Relaxed surfaces of Cr3B2 (P4/mbm)

Miller indices refer to the conventional cell with roughly a = 5.6 Å, c = 2.9 Å. A slab's termination, or an adsorbate's site, needn't be the most stable one. Unless it was free, the lattice is the bulk crystal's, which may come from another functional.

A (201) slab with H added as an adsorbate (B32Cr48H), relaxed in RPBE with the first 40 atoms held:
81
Lattice="9.8186 0 0 3.4301 9.2 0 0 0 21.2552" pbc="T T F"
B 3.165 1.368 5.936
B 7.297 2.488 5.936
B 9.79 5.968 5.936
B 4.103 7.088 5.936
Cr 5.161 2.3 6.238
Cr 8.867 4.032 6.238
Cr 11.785 6.9 6.238
Cr 5.673 8.632 6.238
Cr 6.406 4.415 6.385
Cr 11.284 4.46 6.385
Cr 13.03 9.015 6.385
Cr 8.09 9.06 6.385
B 8.793 1.868 6.533
B 3.107 2.987 6.533
B 5.599 6.468 6.533
B 9.731 7.587 6.533
Cr 7.137 0.43 6.713
Cr 1.181 1.937 6.713
Cr 3.943 5.03 6.713
Cr 7.805 6.537 6.713
B 1.367 0.185 7.961
B 5.56 1.217 7.961
B 7.992 4.785 7.961
B 2.366 5.817 7.961
Cr 3.381 1.128 8.123
Cr 7.147 2.774 8.123
Cr 10.005 5.728 8.123
Cr 3.953 7.374 8.123
Cr 4.671 3.244 8.298
Cr 9.58 3.244 8.298
Cr 6.386 7.844 8.298
Cr 11.296 7.844 8.298
Cr 9.207 0.773 8.631
Cr 2.226 3.757 8.631
Cr 6.013 5.373 8.631
Cr 8.85 8.357 8.631
B 7.024 0.688 8.838
B 1.383 1.741 8.838
B 3.83 5.288 8.838
B 8.008 6.341 8.838
B 3.803 0.011 9.911
B 6.249 3.558 9.915
B 10.428 4.614 9.918
B 3.056 8.16 9.928
Cr 5.404 1.541 10.12
Cr 8.245 4.526 10.123
Cr 12.033 6.148 10.124
Cr 5.05 9.127 10.121
Cr 7.872 2.058 10.446
Cr 2.964 2.059 10.454
Cr 4.674 6.657 10.462
Cr 9.587 6.657 10.455
Cr 10.306 2.528 10.629
Cr 4.254 4.17 10.631
Cr 7.106 7.126 10.628
Cr 10.876 8.783 10.632
B 9.458 0.525 10.79
B 2.076 4.088 10.794
B 6.265 5.114 10.793
B 8.696 8.683 10.791
Cr 3.686 0.27 12.033
Cr 6.457 3.351 12.04
Cr 10.318 4.874 12.045
Cr 3.252 7.981 12.071
B 4.523 2.315 12.218
B 8.663 3.427 12.214
B 11.148 6.913 12.224
B 5.477 8.023 12.182
Cr 6.159 0.849 12.366
Cr 1.243 0.894 12.375
Cr 2.985 5.453 12.361
Cr 7.855 5.481 12.366
Cr 8.586 1.264 12.545
Cr 2.475 3.001 12.515
Cr 5.401 5.861 12.518
Cr 9.089 7.592 12.51
B 10.162 2.823 12.813
B 4.467 3.933 12.818
B 6.959 7.412 12.816
B 11.038 8.528 12.805
H 9.791 0.116 13.367

A (201) slab with H added as an adsorbate (B32Cr48H), relaxed in RPBE with the first 40 atoms held:
81
Lattice="9.8186 0 0 3.4301 9.2 0 0 0 21.2552" pbc="T T F"
B 3.165 1.368 5.936
B 7.297 2.488 5.936
B 9.79 5.968 5.936
B 4.103 7.088 5.936
Cr 5.161 2.3 6.238
Cr 8.867 4.032 6.238
Cr 11.785 6.9 6.238
Cr 5.673 8.632 6.238
Cr 6.406 4.415 6.385
Cr 11.284 4.46 6.385
Cr 13.03 9.015 6.385
Cr 8.09 9.06 6.385
B 8.793 1.868 6.533
B 3.107 2.987 6.533
B 5.599 6.468 6.533
B 9.731 7.587 6.533
Cr 7.137 0.43 6.713
Cr 1.181 1.937 6.713
Cr 3.943 5.03 6.713
Cr 7.805 6.537 6.713
B 1.367 0.185 7.961
B 5.56 1.217 7.961
B 7.992 4.785 7.961
B 2.366 5.817 7.961
Cr 3.381 1.128 8.123
Cr 7.147 2.774 8.123
Cr 10.005 5.728 8.123
Cr 3.953 7.374 8.123
Cr 4.671 3.244 8.298
Cr 9.58 3.244 8.298
Cr 6.386 7.844 8.298
Cr 11.296 7.844 8.298
Cr 9.207 0.773 8.631
Cr 2.226 3.757 8.631
Cr 6.013 5.373 8.631
Cr 8.85 8.357 8.631
B 7.024 0.688 8.838
B 1.383 1.741 8.838
B 3.83 5.288 8.838
B 8.008 6.341 8.838
B 3.8 0.015 9.924
B 6.251 3.562 9.913
B 10.429 4.61 9.917
B 3.052 8.158 9.913
Cr 5.404 1.54 10.125
Cr 8.246 4.531 10.123
Cr 12.034 6.142 10.124
Cr 5.046 9.127 10.124
Cr 2.959 2.059 10.442
Cr 7.875 2.062 10.448
Cr 4.676 6.656 10.454
Cr 9.588 6.658 10.459
Cr 10.308 2.522 10.632
Cr 4.248 4.165 10.633
Cr 7.112 7.138 10.635
Cr 10.874 8.776 10.632
B 9.457 0.516 10.789
B 2.074 4.081 10.797
B 6.267 5.12 10.791
B 8.698 8.681 10.794
Cr 6.466 3.37 12.037
Cr 10.322 4.865 12.041
Cr 3.257 7.966 12.034
Cr 3.683 0.284 12.068
B 4.562 2.339 12.161
B 8.664 3.434 12.217
B 11.156 6.912 12.222
B 5.464 8.021 12.2
Cr 6.176 0.837 12.361
Cr 1.206 0.876 12.395
Cr 2.982 5.435 12.365
Cr 7.862 5.486 12.366
Cr 8.589 1.273 12.513
Cr 2.491 2.984 12.529
Cr 5.398 5.87 12.516
Cr 9.099 7.6 12.518
B 10.158 2.818 12.813
B 4.48 3.936 12.817
B 6.96 7.407 12.817
B 11.095 8.533 12.818
H 2.649 1.261 13.338

A (201) slab with NH2 added as an adsorbate (B32Cr48H2N), relaxed in RPBE with the first 40 atoms held:
83
Lattice="9.8186 0 0 3.4301 9.2 0 0 0 21.2552" pbc="T T F"
B 3.165 1.368 5.936
B 7.297 2.488 5.936
B 9.79 5.968 5.936
B 4.103 7.088 5.936
Cr 5.161 2.3 6.238
Cr 8.867 4.032 6.238
Cr 11.785 6.9 6.238
Cr 5.673 8.632 6.238
Cr 6.406 4.415 6.385
Cr 11.284 4.46 6.385
Cr 13.03 9.015 6.385
Cr 8.09 9.06 6.385
B 8.793 1.868 6.533
B 3.107 2.987 6.533
B 5.599 6.468 6.533
B 9.731 7.587 6.533
Cr 7.137 0.43 6.713
Cr 1.181 1.937 6.713
Cr 3.943 5.03 6.713
Cr 7.805 6.537 6.713
B 1.367 0.185 7.961
B 5.56 1.217 7.961
B 7.992 4.785 7.961
B 2.366 5.817 7.961
Cr 3.381 1.128 8.123
Cr 7.147 2.774 8.123
Cr 10.005 5.728 8.123
Cr 3.953 7.374 8.123
Cr 4.671 3.244 8.298
Cr 9.58 3.244 8.298
Cr 6.386 7.844 8.298
Cr 11.296 7.844 8.298
Cr 9.207 0.773 8.631
Cr 2.226 3.757 8.631
Cr 6.013 5.373 8.631
Cr 8.85 8.357 8.631
B 7.024 0.688 8.838
B 1.383 1.741 8.838
B 3.83 5.288 8.838
B 8.008 6.341 8.838
B 3.803 0.007 9.915
B 6.252 3.565 9.919
B 10.429 4.609 9.906
B 3.048 8.162 9.911
Cr 5.415 1.541 10.127
Cr 8.246 4.523 10.137
Cr 12.032 6.143 10.116
Cr 5.045 9.13 10.119
Cr 4.676 6.659 10.446
Cr 2.965 2.058 10.452
Cr 7.863 2.056 10.464
Cr 9.572 6.647 10.469
Cr 10.303 2.524 10.629
Cr 4.26 4.175 10.627
Cr 7.132 7.123 10.639
Cr 10.85 8.751 10.646
B 9.451 0.519 10.789
B 2.08 4.079 10.78
B 6.281 5.122 10.799
B 8.69 8.683 10.797
Cr 3.691 0.277 12.037
Cr 6.453 3.378 12.042
Cr 10.339 4.847 12.006
Cr 3.252 7.972 12.031
B 4.533 2.323 12.22
B 8.668 3.43 12.183
B 11.166 6.927 12.172
B 5.433 8.05 12.187
Cr 6.161 0.831 12.377
Cr 1.226 0.89 12.361
Cr 2.971 5.44 12.354
Cr 8.583 1.266 12.516
Cr 2.476 3.007 12.513
Cr 7.847 5.502 12.51
Cr 5.396 5.888 12.505
Cr 9.082 7.596 12.602
B 10.156 2.804 12.812
B 4.47 3.945 12.815
B 6.905 7.458 12.786
B 11.096 8.528 12.827
N 8.931 6.195 14.079
H 9.776 5.76 14.457
H 8.314 6.432 14.86

A (201) slab with NH2 added as an adsorbate (B32Cr48H2N), relaxed in RPBE with the first 40 atoms held:
83
Lattice="9.8186 0 0 3.4301 9.2 0 0 0 21.2552" pbc="T T F"
B 3.165 1.368 5.936
B 7.297 2.488 5.936
B 9.79 5.968 5.936
B 4.103 7.088 5.936
Cr 5.161 2.3 6.238
Cr 8.867 4.032 6.238
Cr 11.785 6.9 6.238
Cr 5.673 8.632 6.238
Cr 6.406 4.415 6.385
Cr 11.284 4.46 6.385
Cr 13.03 9.015 6.385
Cr 8.09 9.06 6.385
B 8.793 1.868 6.533
B 3.107 2.987 6.533
B 5.599 6.468 6.533
B 9.731 7.587 6.533
Cr 7.137 0.43 6.713
Cr 1.181 1.937 6.713
Cr 3.943 5.03 6.713
Cr 7.805 6.537 6.713
B 1.367 0.185 7.961
B 5.56 1.217 7.961
B 7.992 4.785 7.961
B 2.366 5.817 7.961
Cr 3.381 1.128 8.123
Cr 7.147 2.774 8.123
Cr 10.005 5.728 8.123
Cr 3.953 7.374 8.123
Cr 4.671 3.244 8.298
Cr 9.58 3.244 8.298
Cr 6.386 7.844 8.298
Cr 11.296 7.844 8.298
Cr 9.207 0.773 8.631
Cr 2.226 3.757 8.631
Cr 6.013 5.373 8.631
Cr 8.85 8.357 8.631
B 7.024 0.688 8.838
B 1.383 1.741 8.838
B 3.83 5.288 8.838
B 8.008 6.341 8.838
B 3.799 0.015 9.921
B 6.25 3.562 9.911
B 10.426 4.612 9.916
B 3.055 8.165 9.916
Cr 5.399 1.538 10.129
Cr 8.243 4.533 10.122
Cr 12.035 6.144 10.125
Cr 5.058 9.134 10.139
Cr 2.958 2.053 10.446
Cr 7.876 2.062 10.448
Cr 4.671 6.655 10.449
Cr 9.585 6.664 10.46
Cr 10.313 2.523 10.634
Cr 4.242 4.162 10.634
Cr 7.108 7.15 10.637
Cr 10.874 8.778 10.63
B 9.467 0.521 10.796
B 2.069 4.085 10.79
B 6.265 5.119 10.787
B 8.7 8.682 10.796
Cr 6.463 3.373 12.033
Cr 10.314 4.87 12.04
Cr 3.259 7.972 12.035
Cr 3.693 0.274 12.129
B 4.563 2.346 12.126
B 5.469 7.992 12.144
B 8.655 3.435 12.205
B 11.162 6.913 12.224
Cr 6.183 0.842 12.362
Cr 1.231 0.891 12.44
Cr 2.98 5.428 12.369
Cr 7.866 5.481 12.363
Cr 8.589 1.278 12.513
Cr 2.466 3.002 12.531
Cr 5.394 5.856 12.511
Cr 9.104 7.592 12.517
B 10.142 2.832 12.808
B 4.473 3.923 12.826
B 6.956 7.377 12.809
B 11.097 8.535 12.819
N 2.761 0.973 13.816
H 3.21 1.738 14.34
H 2.411 0.315 14.522

A (201) slab with NH2 added as an adsorbate (B32Cr48H2N), relaxed in RPBE with the first 40 atoms held:
83
Lattice="9.8186 0 0 3.4301 9.2 0 0 0 21.2552" pbc="T T F"
B 3.165 1.368 5.936
B 7.297 2.488 5.936
B 9.79 5.968 5.936
B 4.103 7.088 5.936
Cr 5.161 2.3 6.238
Cr 8.867 4.032 6.238
Cr 11.785 6.9 6.238
Cr 5.673 8.632 6.238
Cr 6.406 4.415 6.385
Cr 11.284 4.46 6.385
Cr 13.03 9.015 6.385
Cr 8.09 9.06 6.385
B 8.793 1.868 6.533
B 3.107 2.987 6.533
B 5.599 6.468 6.533
B 9.731 7.587 6.533
Cr 7.137 0.43 6.713
Cr 1.181 1.937 6.713
Cr 3.943 5.03 6.713
Cr 7.805 6.537 6.713
B 1.367 0.185 7.961
B 5.56 1.217 7.961
B 7.992 4.785 7.961
B 2.366 5.817 7.961
Cr 3.381 1.128 8.123
Cr 7.147 2.774 8.123
Cr 10.005 5.728 8.123
Cr 3.953 7.374 8.123
Cr 4.671 3.244 8.298
Cr 9.58 3.244 8.298
Cr 6.386 7.844 8.298
Cr 11.296 7.844 8.298
Cr 9.207 0.773 8.631
Cr 2.226 3.757 8.631
Cr 6.013 5.373 8.631
Cr 8.85 8.357 8.631
B 7.024 0.688 8.838
B 1.383 1.741 8.838
B 3.83 5.288 8.838
B 8.008 6.341 8.838
B 3.804 0.01 9.917
B 6.244 3.559 9.908
B 10.435 4.611 9.913
B 3.049 8.16 9.919
Cr 5.399 1.542 10.118
Cr 8.249 4.524 10.119
Cr 12.036 6.142 10.125
Cr 5.045 9.128 10.133
Cr 7.866 2.049 10.44
Cr 2.969 2.062 10.447
Cr 4.674 6.66 10.453
Cr 9.59 6.654 10.453
Cr 4.25 4.174 10.629
Cr 7.116 7.12 10.63
Cr 10.87 8.776 10.635
Cr 10.28 2.526 10.677
B 9.436 0.519 10.816
B 2.067 4.072 10.799
B 6.263 5.118 10.784
B 8.701 8.683 10.795
Cr 3.702 0.26 12.046
Cr 6.45 3.367 12.024
B 8.671 3.433 12.044
Cr 10.316 4.883 12.035
Cr 3.265 7.959 12.041
B 4.536 2.302 12.221
B 11.154 6.906 12.219
B 5.474 8.015 12.226
Cr 1.271 0.865 12.297
Cr 6.202 0.844 12.376
Cr 2.973 5.43 12.363
Cr 7.845 5.474 12.366
Cr 2.481 2.978 12.512
Cr 5.399 5.855 12.519
Cr 9.101 7.591 12.516
Cr 8.57 1.244 12.6
B 4.47 3.922 12.815
B 6.97 7.401 12.825
B 11.096 8.511 12.84
B 10.119 2.84 13.033
N 9.434 2.259 14.268
H 8.733 2.829 14.744
H 9.987 1.738 14.948
